Relaxed structures: P63/mmc Ti2AlN(0001) on P4/nmm BaHI(001)

15 cells of Ti2AlN(0001) on 5 of BaHI(001), with [25-70] along [120]; the film is strained by +0.2% and −3.6% in the plane and +1.1% along its normal. The learned potential PET-MAD placed the film on the substrate, for up to three pairs of terminations. DFT then relaxed up to 6 Å on each side of the interface, with the rest of the substrate held and the rest of the film rigid, and the same atoms of each slab alone.

The strained slab of P63/mmc Ti2AlN(0001) alone (30 Al, 30 N and 60 Ti atoms), relaxed in r2SCAN+rVV10:
120
Lattice="4.7147 9.4294 0 -9.4294 4.7147 0 0 0 25.6" pbc="T T F"
Ti -0.906 0.455 7.089
Ti 0.98 2.655 7.089
Ti -1.849 3.284 7.089
Ti -4.678 3.912 7.089
Ti -7.507 4.541 7.089
Ti 0.037 5.484 7.089
Ti -2.792 6.113 7.089
Ti -5.621 6.741 7.089
Ti 1.923 7.684 7.089
Ti -0.906 8.313 7.089
Ti -3.735 8.941 7.089
Ti -6.564 9.57 7.089
Ti 0.98 10.513 7.089
Ti -1.849 11.142 7.089
Ti -4.678 11.77 7.089
N -0.597 2.13 8.244
N -3.426 2.758 8.244
N -6.255 3.387 8.244
N 1.289 4.33 8.244
N -1.54 4.959 8.244
N -4.369 5.587 8.244
N -7.198 6.216 8.244
N 3.175 6.53 8.244
N 0.346 7.159 8.244
N -2.483 7.787 8.244
N -5.312 8.416 8.244
N 2.232 9.359 8.244
N -0.597 9.988 8.244
N -3.426 10.616 8.244
N -4.369 13.445 8.244
Ti -2.172 1.605 9.426
Ti -0.286 3.805 9.426
Ti -3.115 4.434 9.426
Ti -5.944 5.062 9.426
Ti -8.773 5.691 9.426
Ti 1.6 6.005 9.426
Ti -1.229 6.634 9.426
Ti -4.058 7.263 9.426
Ti -6.887 7.891 9.426
Ti 3.486 8.205 9.426
Ti 0.657 8.834 9.426
Ti -2.172 9.463 9.426
Ti -5.001 10.091 9.426
Ti -0.286 11.663 9.426
Ti -3.115 12.291 9.426
Al 0.947 2.645 11.68
Al -1.882 3.273 11.68
Al -4.711 3.902 11.68
Al -7.54 4.53 11.68
Al 0.004 5.473 11.68
Al -2.825 6.102 11.68
Al -5.654 6.731 11.68
Al 1.889 7.674 11.68
Al -0.939 8.302 11.68
Al -3.768 8.931 11.68
Al -6.597 9.559 11.68
Al 3.775 9.874 11.68
Al 0.946 10.502 11.68
Al -1.882 11.131 11.68
Al -4.711 11.76 11.68
Ti -2.186 1.601 13.901
Ti -0.3 3.802 13.901
Ti -3.129 4.43 13.901
Ti -5.957 5.059 13.901
Ti -8.786 5.688 13.901
Ti 1.586 6.002 13.901
Ti -1.243 6.63 13.901
Ti -4.072 7.259 13.901
Ti -6.9 7.888 13.901
Ti 3.472 8.202 13.901
Ti 0.643 8.831 13.901
Ti -2.186 9.459 13.901
Ti -5.015 10.088 13.901
Ti -0.3 11.659 13.901
Ti -3.129 12.288 13.901
N -0.607 2.129 15.083
N -3.436 2.757 15.083
N -6.264 3.386 15.083
N 1.279 4.329 15.083
N -1.55 4.957 15.083
N -4.378 5.586 15.083
N -7.207 6.215 15.083
N 3.165 6.529 15.083
N 0.336 7.158 15.083
N -2.493 7.786 15.083
N -5.322 8.415 15.083
N 2.222 9.358 15.083
N -0.607 9.986 15.083
N -3.436 10.615 15.083
N -4.378 13.444 15.083
Ti 0.973 2.653 16.267
Ti -1.856 3.282 16.267
Ti -4.685 3.91 16.267
Ti -7.514 4.539 16.267
Ti 0.03 5.482 16.267
Ti -2.799 6.11 16.267
Ti -5.628 6.739 16.267
Ti 1.916 7.682 16.267
Ti -0.913 8.311 16.267
Ti -3.742 8.939 16.267
Ti -6.571 9.568 16.267
Ti 3.801 9.882 16.267
Ti 0.973 10.511 16.267
Ti -1.856 11.139 16.267
Ti -4.685 11.768 16.267
Al -2.155 1.612 18.51
Al -0.269 3.812 18.51
Al -3.098 4.441 18.51
Al -5.927 5.069 18.51
Al -8.755 5.698 18.51
Al 1.617 6.012 18.51
Al -1.212 6.641 18.51
Al -4.041 7.269 18.51
Al -6.87 7.898 18.51
Al 3.503 8.212 18.51
Al 0.674 8.841 18.51
Al -2.155 9.47 18.51
Al -4.984 10.098 18.51
Al -0.269 11.67 18.51
Al -3.098 12.298 18.51

The interface (30 Al, 30 Ba, 30 H, 30 I, 30 N and 60 Ti atoms), relaxed in r2SCAN+rVV10:
210
Lattice="4.7147 9.4294 0 -9.4294 4.7147 0 0 0 48" pbc="T T F"
I -7.072 4.715 6.512
I -2.358 4.715 6.512
I 2.357 4.715 6.512
I -2.358 9.429 6.512
I 2.357 9.429 6.512
Ba -4.715 2.358 7.923
Ba 0 2.358 7.923
Ba -4.715 7.073 7.923
Ba 0 7.073 7.923
Ba -4.715 11.787 7.923
H 0 -0.001 9.222
H -2.364 2.355 9.223
H -4.715 4.714 9.222
H 0 4.714 9.222
H -7.078 7.069 9.223
H -2.363 7.069 9.223
H 2.351 7.069 9.223
H -4.715 9.429 9.222
H 0 9.429 9.222
H -2.364 11.784 9.223
Ba -7.077 4.716 10.547
Ba -2.362 4.716 10.547
Ba 2.353 4.716 10.547
Ba -2.362 9.431 10.547
Ba 2.353 9.431 10.547
I -4.715 2.357 11.816
I 0 2.357 11.816
I -4.715 7.072 11.816
I 0 7.072 11.816
I -4.715 11.787 11.816
I -7.072 4.715 14.258
I -2.357 4.715 14.258
I 2.357 4.715 14.258
I -2.357 9.429 14.258
I 2.357 9.429 14.258
Ba -4.715 2.357 15.555
Ba 0 2.357 15.555
Ba -4.715 7.072 15.555
Ba 0 7.072 15.555
Ba -4.715 11.787 15.555
H 0 0 16.887
H -2.357 2.357 16.887
H -4.715 4.715 16.887
H 0 4.715 16.887
H -7.072 7.072 16.887
H -2.357 7.072 16.887
H 2.357 7.072 16.887
H -4.715 9.429 16.887
H 0 9.429 16.887
H -2.357 11.787 16.887
Ba -7.072 4.715 18.219
Ba -2.357 4.715 18.219
Ba 2.357 4.715 18.219
Ba -2.357 9.429 18.219
Ba 2.357 9.429 18.219
I -4.715 2.357 19.516
I 0 2.357 19.516
I -4.715 7.072 19.516
I 0 7.072 19.516
I -4.715 11.787 19.516
I -7.072 4.715 21.958
I -2.357 4.715 21.958
I 2.357 4.715 21.958
I -2.357 9.429 21.958
I 2.357 9.429 21.958
Ba -0.002 2.349 23.199
Ba -4.713 7.076 23.196
Ba -0.002 7.064 23.211
Ba -4.715 11.787 23.209
Ba -0.002 11.786 23.208
H -0.001 0.004 24.49
H -2.361 2.354 24.506
H -4.713 4.736 24.51
H -0.007 4.681 24.498
H -7.065 7.067 24.501
H -2.368 7.064 24.505
H 2.354 7.068 24.485
H -4.713 9.425 24.49
H -0.002 9.425 24.496
H -2.356 11.787 24.49
Ba -7.071 4.714 25.792
Ba -2.361 4.706 25.802
Ba -7.072 9.424 25.784
Ba -2.355 9.427 25.793
Ba 2.351 9.421 25.792
I 0.008 7.037 26.939
I -4.72 11.787 26.942
I 0.003 2.322 26.993
I -4.713 7.114 27.02
I -0.019 11.786 26.968
Al -2.737 9.936 30.147
Al 0.066 1.476 30.157
Al -2.774 2.139 30.22
Al -0.969 4.361 30.185
Al -3.691 4.92 30.177
Al -6.553 5.517 30.157
Al 1.021 6.515 30.176
Al -1.865 7.192 30.238
Al -4.685 7.823 30.203
Al -7.499 8.502 30.159
Al 2.815 8.805 30.151
Al 0.028 9.35 30.199
Al -5.618 10.567 30.171
Al -0.933 12.222 30.229
Al -3.707 12.856 30.191
Ti -1.18 2.665 32.388
Ti -4.01 3.295 32.406
Ti -6.845 3.926 32.443
Ti 0.701 4.87 32.408
Ti -2.128 5.497 32.441
Ti -4.953 6.12 32.377
Ti -7.777 6.754 32.375
Ti 2.593 7.069 32.386
Ti -0.238 7.693 32.392
Ti -3.071 8.328 32.425
Ti -5.903 8.957 32.423
Ti 4.471 9.271 32.398
Ti 1.642 9.897 32.435
Ti -1.184 10.521 32.416
Ti -4.006 11.149 32.372
N -1.491 0.993 33.599
N 0.395 3.191 33.591
N -2.434 3.815 33.607
N -5.263 4.454 33.606
N -8.099 5.087 33.597
N 2.276 5.397 33.597
N -0.548 6.024 33.604
N -3.388 6.651 33.603
N -6.209 7.272 33.593
N 1.337 8.216 33.601
N -1.491 8.847 33.609
N -4.324 9.486 33.602
N 0.389 11.055 33.608
N -2.442 11.672 33.602
N -5.263 12.306 33.59
Ti 0.082 1.518 34.776
Ti -2.745 2.147 34.785
Ti -0.858 4.342 34.784
Ti -3.694 4.976 34.786
Ti -6.521 5.608 34.781
Ti 1.026 6.548 34.781
Ti -1.803 7.175 34.789
Ti -4.635 7.801 34.779
Ti -7.463 8.431 34.779
Ti 2.914 8.743 34.782
Ti 0.081 9.373 34.787
Ti -2.751 10.006 34.786
Ti -5.577 10.635 34.778
Ti -0.861 12.202 34.788
Ti -3.693 12.832 34.778
Al -1.139 2.683 37.016
Al -3.968 3.312 37.016
Al -6.797 3.94 37.016
Al 0.746 4.883 37.016
Al -2.082 5.512 37.016
Al -4.911 6.141 37.016
Al -7.74 6.769 37.016
Al 2.632 7.083 37.016
Al -0.196 7.712 37.016
Al -3.025 8.341 37.016
Al -5.854 8.969 37.016
Al 4.518 9.284 37.016
Al 1.69 9.912 37.016
Al -1.139 10.541 37.016
Al -3.968 11.169 37.016
Ti 0.106 1.524 39.245
Ti -2.723 2.153 39.245
Ti -5.552 2.781 39.245
Ti -0.837 4.353 39.245
Ti -3.666 4.981 39.245
Ti -6.495 5.61 39.245
Ti 1.049 6.553 39.245
Ti -1.78 7.182 39.245
Ti -4.609 7.81 39.245
Ti -7.438 8.439 39.245
Ti 2.935 8.753 39.245
Ti 0.106 9.382 39.245
Ti -2.723 10.01 39.245
Ti -5.552 10.639 39.245
Ti -3.666 12.839 39.245
N -1.473 0.999 40.423
N 0.413 3.199 40.423
N -2.416 3.828 40.423
N -5.245 4.456 40.423
N -8.073 5.085 40.423
N 2.299 5.399 40.423
N -0.53 6.028 40.423
N -3.359 6.656 40.423
N -6.188 7.285 40.423
N 1.356 8.228 40.423
N -1.473 8.857 40.423
N -4.302 9.485 40.423
N 0.413 11.057 40.423
N -2.416 11.685 40.423
N -5.245 12.314 40.423
Ti -1.16 2.671 41.602
Ti -3.989 3.3 41.602
Ti -6.817 3.928 41.602
Ti 0.726 4.871 41.602
Ti -2.103 5.5 41.602
Ti -4.931 6.128 41.602
Ti -7.76 6.757 41.602
Ti 2.612 7.071 41.602
Ti -0.217 7.7 41.602
Ti -3.046 8.329 41.602
Ti -5.874 8.957 41.602
Ti 4.498 9.271 41.602
Ti 1.669 9.9 41.602
Ti -1.16 10.529 41.602
Ti -3.989 11.157 41.602

The strained slab of P63/mmc Ti2AlN(0001) alone (30 Al, 30 N and 60 Ti atoms), relaxed in r2SCAN+rVV10:
120
Lattice="4.7147 9.4294 0 -9.4294 4.7147 0 0 0 25.6" pbc="T T F"
Al 0.032 1.498 7.076
Al -2.797 2.127 7.075
Al -0.911 4.327 7.075
Al -3.74 4.956 7.075
Al -6.569 5.584 7.075
Al 0.975 6.527 7.075
Al -1.854 7.156 7.075
Al -4.683 7.784 7.075
Al -7.511 8.413 7.075
Al 2.861 8.727 7.075
Al 0.032 9.356 7.075
Al -2.797 9.984 7.075
Al -5.625 10.613 7.075
Al -0.911 12.185 7.075
Al -3.74 12.814 7.075
Ti -1.202 2.659 9.31
Ti -4.03 3.288 9.31
Ti -6.859 3.916 9.31
Ti 0.684 4.859 9.31
Ti -2.144 5.488 9.31
Ti -4.973 6.116 9.31
Ti -7.802 6.745 9.31
Ti 2.57 7.059 9.31
Ti -0.259 7.688 9.31
Ti -3.087 8.316 9.31
Ti -5.916 8.945 9.31
Ti 4.456 9.259 9.31
Ti 1.627 9.888 9.31
Ti -1.202 10.517 9.31
Ti -4.03 11.145 9.31
N -1.512 0.984 10.509
N 0.374 3.184 10.509
N -2.454 3.813 10.509
N -5.283 4.441 10.509
N -8.112 5.07 10.509
N 2.26 5.384 10.509
N -0.569 6.013 10.509
N -3.397 6.641 10.509
N -6.226 7.27 10.509
N 1.317 8.213 10.509
N -1.512 8.842 10.509
N -4.34 9.47 10.509
N 0.374 11.042 10.509
N -2.455 11.671 10.509
N -5.283 12.299 10.509
Ti 0.064 1.509 11.69
Ti -2.765 2.138 11.69
Ti -0.879 4.338 11.69
Ti -3.708 4.967 11.69
Ti -6.537 5.595 11.69
Ti 1.007 6.538 11.69
Ti -1.822 7.167 11.69
Ti -4.651 7.796 11.69
Ti -7.479 8.424 11.69
Ti 2.893 8.739 11.69
Ti 0.064 9.367 11.69
Ti -2.765 9.996 11.69
Ti -5.593 10.624 11.69
Ti -0.879 12.196 11.69
Ti -3.708 12.825 11.69
Al -1.166 2.672 13.922
Al -3.995 3.3 13.922
Al -6.824 3.929 13.922
Al 0.72 4.872 13.922
Al -2.109 5.501 13.922
Al -4.938 6.129 13.922
Al -7.767 6.758 13.922
Al 2.606 7.072 13.922
Al -0.223 7.701 13.922
Al -3.052 8.329 13.922
Al -5.881 8.958 13.922
Al 4.492 9.272 13.922
Al 1.663 9.901 13.922
Al -1.166 10.53 13.922
Al -3.995 11.158 13.922
Ti 0.079 1.513 16.151
Ti -2.75 2.141 16.151
Ti -0.864 4.342 16.151
Ti -3.692 4.97 16.151
Ti -6.521 5.599 16.151
Ti 1.022 6.542 16.151
Ti -1.807 7.17 16.151
Ti -4.635 7.799 16.151
Ti -7.464 8.428 16.151
Ti 2.908 8.742 16.151
Ti 0.079 9.371 16.151
Ti -2.75 9.999 16.151
Ti -5.578 10.628 16.151
Ti -0.864 12.199 16.151
Ti -3.693 12.828 16.151
N -1.5 0.988 17.329
N 0.386 3.188 17.329
N -2.442 3.816 17.329
N -5.271 4.445 17.329
N -8.1 5.074 17.329
N 2.272 5.388 17.329
N -0.557 6.016 17.329
N -3.386 6.645 17.329
N -6.214 7.274 17.329
N 1.329 8.217 17.329
N -1.5 8.845 17.329
N -4.328 9.474 17.329
N 0.386 11.046 17.329
N -2.442 11.674 17.329
N -5.271 12.303 17.329
Ti -1.187 2.66 18.508
Ti -4.015 3.288 18.508
Ti -6.844 3.917 18.508
Ti 0.699 4.86 18.508
Ti -2.129 5.489 18.508
Ti -4.958 6.117 18.508
Ti -7.787 6.746 18.508
Ti 2.585 7.06 18.508
Ti -0.244 7.689 18.508
Ti -3.072 8.317 18.508
Ti -5.901 8.946 18.508
Ti 4.471 9.26 18.508
Ti 1.642 9.889 18.508
Ti -1.186 10.517 18.508
Ti -4.015 11.146 18.508
